Relaxed crystal structures

In2GeP2 (Imm2), relaxed in r2SCAN:
{"group": "Imm2", "cell": {"a": 4.129, "b": 20.686, "c": 5.891}, "sites": [["Ge", "2a", 0, 0, 0], ["Ge", "2b", 0, 0.5, 0.7319], ["In", "4d", 0, 0.4018, 0.0119], ["In", "4d", 0, 0.1961, 0.028], ["P", "4d", 0, 0.0946, 0.7731], ["P", "4d", 0, 0.2974, 0.7802]]}
